Relaxed surfaces of PbNd4Te3 (Cmmm)

Miller indices refer to the conventional cell with roughly a = 9.0 Å, b = 12.8 Å, c = 4.5 Å. A slab's termination, or an adsorbate's site, needn't be the most stable one. Unless it was free, the lattice is the bulk crystal's, which may come from another functional.

A (201) slab with N added as an adsorbate (1 N, 12 Nd, 3 Pb and 9 Te atoms), relaxed in RPBE with the first 16 atoms held:
25
Lattice="9.1453 0 0 0.0063 9.1453 0 0 0 22.0688" pbc="T T F"
Pb 4.597 4.594 6.314
Te 0.001 0.001 6.437
Te 4.593 0.013 6.409
Te 0.016 4.593 6.409
Nd 2.34 2.338 6.708
Nd 6.832 2.351 6.746
Nd 2.356 6.83 6.746
Nd 6.828 6.823 6.732
Nd 0.033 0.033 9.8
Nd 4.557 0.027 9.784
Pb 2.294 2.292 9.784
Te 6.866 2.292 9.784
Nd 0.03 4.557 9.784
Nd 4.555 4.552 9.769
Te 2.297 6.865 9.784
Te 6.869 6.865 9.784
Nd 2.343 2.444 12.845
Nd 2.321 6.672 12.8
Nd 6.997 1.92 13.023
Nd 7.01 7.193 13.047
Te 4.337 9.117 13.016
Te 4.72 4.572 13.151
Te 9.086 4.555 13.174
Pb 0.437 9.125 13.383
N 7.401 9.132 14.024

A (201) slab (12 Nd, 3 Pb and 9 Te atoms), relaxed in RPBE with the first 16 atoms held:
24
Lattice="9.1453 0 0 0.0063 9.1453 0 0 0 22.0688" pbc="T T F"
Pb 4.597 4.594 6.314
Te 0.001 0.001 6.437
Te 4.593 0.013 6.409
Te 0.016 4.593 6.409
Nd 2.34 2.338 6.708
Nd 6.832 2.351 6.746
Nd 2.356 6.83 6.746
Nd 6.828 6.823 6.732
Nd 0.033 0.033 9.8
Nd 4.557 0.027 9.784
Pb 2.294 2.292 9.784
Te 6.866 2.292 9.784
Nd 0.03 4.557 9.784
Nd 4.555 4.552 9.769
Te 2.297 6.865 9.784
Te 6.869 6.865 9.784
Nd 6.911 2.23 12.821
Nd 2.245 6.894 12.82
Nd 6.923 6.91 12.836
Nd 2.257 2.25 12.858
Te 4.592 4.584 13.135
Te 9.145 4.572 13.173
Te 4.588 9.137 13.169
Pb 9.151 9.134 13.247

A (010) slab (8 Nd, 2 Pb and 6 Te atoms), relaxed in RPBE with the first 8 atoms held:
16
Lattice="4.58 0 0 0 9.137 0 0 0 25.2685" pbc="T T F"
Te 2.29 2.27 6.365
Te 2.29 6.867 6.365
Nd 0 0 6.781
Nd 0 4.569 6.75
Te 0 0 9.794
Nd 2.29 2.341 9.794
Pb 0 4.569 9.794
Nd 2.29 6.796 9.794
Nd 0 0 13.028
Te 2.29 2.292 12.973
Nd 0 4.569 12.984
Te 2.29 6.845 12.973
Nd 2.29 2.226 16.055
Nd 2.29 6.911 16.055
Te 0 4.569 16.334
Pb 0 0 16.392

A (010) slab (8 Nd, 2 Pb and 6 Te atoms), relaxed in RPBE with the first 8 atoms held:
16
Lattice="4.58 0 0 0 9.137 0 0 0 25.2685" pbc="T T F"
Pb 0 0 6.328
Te 0 4.569 6.423
Nd 2.29 2.226 6.661
Nd 2.29 6.911 6.661
Nd 0 0 9.691
Te 2.29 2.284 9.742
Te 2.29 6.853 9.742
Nd 0 4.569 9.794
Te 0 0 12.832
Pb 0 4.569 12.923
Nd 2.29 2.315 13.015
Nd 2.29 6.823 13.015
Nd 0 0 15.88
Nd 0 4.569 15.974
Te 2.29 2.262 16.398
Te 2.29 6.875 16.398

A (010) slab with N added as an adsorbate (1 N, 16 Nd, 4 Pb and 12 Te atoms), relaxed in RPBE with the first 16 atoms held:
33
Lattice="-9.1599 0 0 -4.58 -9.137 0 0 0 25.2685" pbc="T T F"
Te -11.45 -6.867 6.365
Te -6.87 -6.867 6.365
Te -6.87 -2.27 6.365
Te -2.29 -2.27 6.365
Nd -9.16 -4.569 6.75
Nd -4.58 -4.569 6.75
Nd -4.58 0 6.781
Nd 0 0 6.781
Nd -11.45 -6.796 9.794
Nd -6.87 -6.796 9.794
Pb -9.16 -4.569 9.794
Pb -4.58 -4.569 9.794
Nd -6.87 -2.341 9.794
Nd -2.29 -2.341 9.794
Te -4.58 0 9.794
Te 0 0 9.794
Te -11.445 -6.811 12.945
Te -6.865 -2.326 12.945
Te -6.864 -6.879 13.002
Nd -9.155 -4.569 12.984
Nd -4.575 -4.568 12.984
Te -2.284 -2.258 13.002
Nd -9.087 0 13.02
Nd -4.642 0 13.02
Nd -11.442 -6.767 16.02
Nd -6.862 -2.37 16.02
Nd -6.859 -7.031 16.169
Nd -2.279 -2.106 16.169
Te -9.151 -4.57 16.357
Te -4.571 -4.568 16.357
Pb -8.923 0 16.516
Pb -4.8 0 16.517
N -2.279 0 16.931

A (010) slab with N added as an adsorbate (1 N, 16 Nd, 4 Pb and 12 Te atoms), relaxed in RPBE with the first 16 atoms held:
33
Lattice="-9.1599 0 0 -4.58 -9.137 0 0 0 25.2685" pbc="T T F"
Pb -4.58 0 6.328
Pb 0 0 6.328
Te -9.16 -4.569 6.423
Te -4.58 -4.569 6.423
Nd -11.45 -6.911 6.661
Nd -6.87 -6.911 6.661
Nd -6.87 -2.226 6.661
Nd -2.29 -2.226 6.661
Te -11.45 -6.853 9.742
Te -6.87 -6.853 9.742
Te -6.87 -2.284 9.742
Te -2.29 -2.284 9.742
Nd -4.58 0 9.691
Nd 0 0 9.691
Nd -9.16 -4.569 9.794
Nd -4.58 -4.569 9.794
Nd -6.87 -6.824 12.9
Nd -2.29 -2.312 12.9
Nd -11.45 -6.843 13.015
Pb -9.16 -4.568 12.955
Pb -4.58 -4.568 12.955
Nd -6.87 -2.293 13.015
Te -9.157 0 12.996
Te -4.583 0 12.996
Nd -9.16 -4.568 16.004
Nd -4.58 -4.568 16.004
Te -6.87 -6.778 16.113
Te -2.29 -2.358 16.113
Te -11.45 -6.821 16.527
Te -6.87 -2.315 16.527
Nd -4.065 0 17.347
Nd -0.515 0 17.347
N -2.29 0 18.502

A (010) slab with N added as an adsorbate (1 N, 16 Nd, 4 Pb and 12 Te atoms), relaxed in RPBE with the first 16 atoms held:
33
Lattice="-9.1599 0 0 -4.58 -9.137 0 0 0 25.2685" pbc="T T F"
Te -11.45 -6.867 6.365
Te -6.87 -6.867 6.365
Te -6.87 -2.27 6.365
Te -2.29 -2.27 6.365
Nd -9.16 -4.569 6.75
Nd -4.58 -4.569 6.75
Nd -4.58 0 6.781
Nd 0 0 6.781
Nd -11.45 -6.796 9.794
Nd -6.87 -6.796 9.794
Pb -9.16 -4.569 9.794
Pb -4.58 -4.569 9.794
Nd -6.87 -2.341 9.794
Nd -2.29 -2.341 9.794
Te -4.58 0 9.794
Te 0 0 9.794
Te -11.45 -6.671 12.928
Te -6.87 -2.468 12.927
Te -6.87 -6.96 12.96
Nd -9.16 -4.569 13.006
Nd -4.58 -4.569 13.006
Te -2.29 -2.179 12.961
Nd -8.827 -0.001 13.553
Nd -4.913 -0.001 13.553
N -11.45 -9.135 14.993
Nd -6.87 -6.752 16.021
Nd -2.29 -2.384 16.021
Nd -6.87 -2.01 16.149
Nd -11.45 -7.124 16.152
Te -9.16 -4.568 16.318
Te -4.58 -4.568 16.318
Pb -4.254 0 16.953
Pb -0.326 0 16.953
